Relaxed point defects in GaAs (P63mc)

Each is one defect in a periodic cell, named by the atoms that it adds and removes. Nearby atoms may have rearranged, and its site needn't be the most stable one. Unless it was free, the lattice is the bulk crystal's, which may come from another functional.

As in place of one Ga atom (As49Ga47, charge +2), relaxed in r2SCAN+rVV10:
96
Lattice="0 0 13.129 11.9358 6.8912 0 0 13.7823 0" pbc="T T T"
Ga 4.017 2.352 0.039
Ga 2.057 5.747 0.041
Ga 5.985 5.749 0.022
Ga 0 9.169 0.023
Ga 3.98 9.188 0.013
Ga 7.922 9.234 0.041
Ga 1.957 12.579 0.042
Ga 5.953 12.637 0.023
Ga 9.886 12.633 0.038
Ga 7.959 16.074 0.017
Ga 9.971 19.465 0.038
As 0.002 2.298 2.484
As 4.004 2.313 2.471
As 5.972 5.746 2.464
As 2.015 5.757 2.473
As 0.004 9.194 2.465
As 3.983 9.193 2.458
As 7.938 9.203 2.472
As 1.992 12.613 2.474
As 5.974 12.637 2.466
As 9.932 12.646 2.469
As 7.964 16.081 2.463
As 9.949 19.505 2.469
Ga 3.989 4.602 3.312
Ga 7.942 4.586 3.298
Ga 0.002 4.66 3.267
Ga 5.949 8.034 3.299
Ga 9.885 8.009 3.268
Ga 1.99 8.06 3.297
Ga 3.993 11.478 3.298
Ga 7.948 11.493 3.313
Ga 2.046 14.901 3.266
Ga 5.983 14.926 3.299
Ga 9.946 14.947 3.297
Ga 11.932 18.369 3.314
As 1.984 1.145 5.719
As -0.001 4.59 5.721
As 1.987 8.037 5.743
As 5.963 8.038 5.746
As 9.945 8.037 5.722
As 3.976 11.481 5.745
As 5.968 14.93 5.745
As 9.942 14.928 5.744
As 7.954 18.368 5.744
As 3.983 4.595 5.753
As 7.948 11.481 5.754
As 11.933 18.368 5.756
Ga 0 2.295 6.522
Ga 1.995 5.741 6.559
Ga 5.977 5.745 6.57
Ga -0.001 9.178 6.572
Ga 3.978 9.186 6.575
Ga 7.955 9.184 6.563
Ga 1.99 12.627 6.561
Ga 5.962 12.636 6.57
Ga 9.943 12.631 6.558
Ga 3.981 16.079 6.558
Ga 7.959 16.075 6.578
Ga 9.945 19.518 6.56
As 0.002 2.299 8.986
As 1.993 5.747 9.024
As 5.975 5.745 9.021
As 9.95 5.746 9.023
As 0.005 9.19 9.022
As 3.984 9.194 9.028
As 7.958 9.188 9.028
As 1.994 12.638 9.027
As 5.974 12.634 9.021
As 9.955 12.637 9.022
As 3.988 16.082 9.021
As 7.962 16.081 9.033
Ga 1.978 1.161 9.793
Ga 0.002 4.58 9.796
Ga 3.982 4.599 9.831
Ga 7.954 4.596 9.846
Ga 1.987 8.046 9.843
Ga 5.963 8.034 9.847
Ga 9.956 8.048 9.799
Ga 3.982 11.49 9.846
Ga 7.957 11.488 9.833
Ga 5.97 14.925 9.844
Ga 9.949 14.936 9.845
Ga 11.934 18.375 9.833
As 0.005 4.621 12.306
As 4 4.607 12.287
As 7.96 4.601 12.299
As 1.978 8.023 12.296
As 5.979 8.036 12.301
As 9.912 8.018 12.304
As 3.962 11.501 12.299
As 7.933 11.492 12.289
As 2.016 14.919 12.302
As 5.949 14.927 12.299
As 9.952 14.911 12.299
As 11.932 18.349 12.289
As 0.005 2.294 13.124

Ga in place of one As atom (As47Ga49, charge -2), relaxed in r2SCAN+rVV10:
96
Lattice="0 0 13.129 11.9358 6.8912 0 0 13.7823 0" pbc="T T T"
Ga 1.959 5.73 0.021
Ga 5.959 5.735 0.014
Ga 9.94 5.767 0.022
Ga 3.977 9.183 0.013
Ga 7.976 9.169 0.019
Ga 5.973 12.628 0.015
Ga 9.97 12.628 0.022
Ga 1.997 12.657 0.015
Ga 3.954 16.058 0.025
Ga 7.954 16.079 0.008
Ga 11.93 16.087 0.016
Ga 11.925 9.181 0.089
Ga 0.014 2.306 2.452
As 5.962 5.74 2.467
As 1.97 5.764 2.473
As 9.927 5.758 2.474
As 3.984 9.181 2.464
As 7.954 9.166 2.473
As 2.029 12.631 2.467
As 5.972 12.633 2.469
As 9.959 12.669 2.472
As 3.989 16.051 2.477
As 7.959 16.092 2.458
As 11.935 16.087 2.47
Ga 1.91 1.181 3.262
Ga 3.952 4.581 3.26
Ga 7.958 4.594 3.278
Ga 1.993 8.044 3.275
Ga 5.964 8.042 3.278
Ga 10.025 8.093 3.265
Ga 11.921 11.406 3.259
Ga 0 11.51 3.254
Ga 3.981 11.469 3.275
Ga 7.972 11.476 3.259
Ga 5.978 14.938 3.272
Ga 9.931 14.945 3.277
As 3.961 4.582 5.731
As 7.948 4.592 5.742
As 1.983 8.041 5.741
As 5.96 8.035 5.741
As 9.928 8.026 5.744
As 3.978 11.478 5.74
As 7.96 11.48 5.731
As 11.926 11.504 5.742
As 2.001 14.918 5.745
As 5.965 14.927 5.738
As 9.941 14.931 5.741
As 11.93 18.384 5.726
Ga -0.001 2.298 6.548
Ga 1.975 5.737 6.572
Ga 5.95 5.733 6.565
Ga 9.943 5.748 6.574
Ga 3.977 9.185 6.575
Ga 7.963 9.18 6.569
Ga 1.99 12.638 6.571
Ga 5.974 12.628 6.565
Ga 9.951 12.63 6.577
Ga 3.971 16.067 6.577
Ga 7.954 16.077 6.571
Ga 11.932 16.09 6.564
As 0.003 2.299 9.012
As 3.987 2.306 9.028
As 2.001 5.748 9.022
As 5.968 5.745 9.025
As 0.002 9.192 9.025
As 3.981 9.189 9.033
As 7.949 9.2 9.018
As 1.991 12.622 9.019
As 5.97 12.637 9.026
As 9.938 12.64 9.027
As 7.958 16.083 9.028
As 9.951 19.517 9.024
Ga 9.932 8.039 9.839
Ga 11.933 11.496 9.847
Ga 1.993 14.923 9.845
Ga 3.975 4.597 9.87
Ga 7.955 4.597 9.859
Ga 1.984 8.039 9.862
Ga 5.969 8.041 9.86
Ga 3.976 11.487 9.86
Ga 7.952 11.487 9.871
Ga 5.963 14.933 9.861
Ga 9.944 14.932 9.858
Ga 11.935 18.378 9.869
As 1.969 1.155 12.274
As 3.963 4.584 12.32
As 7.954 4.595 12.309
As 1.98 8.036 12.312
As 5.965 8.036 12.31
As 9.951 8.042 12.266
As 3.977 11.48 12.309
As 7.963 11.479 12.32
As 11.926 11.465 12.274
As 5.959 14.928 12.31
As 9.942 14.929 12.307
As 11.932 18.386 12.319
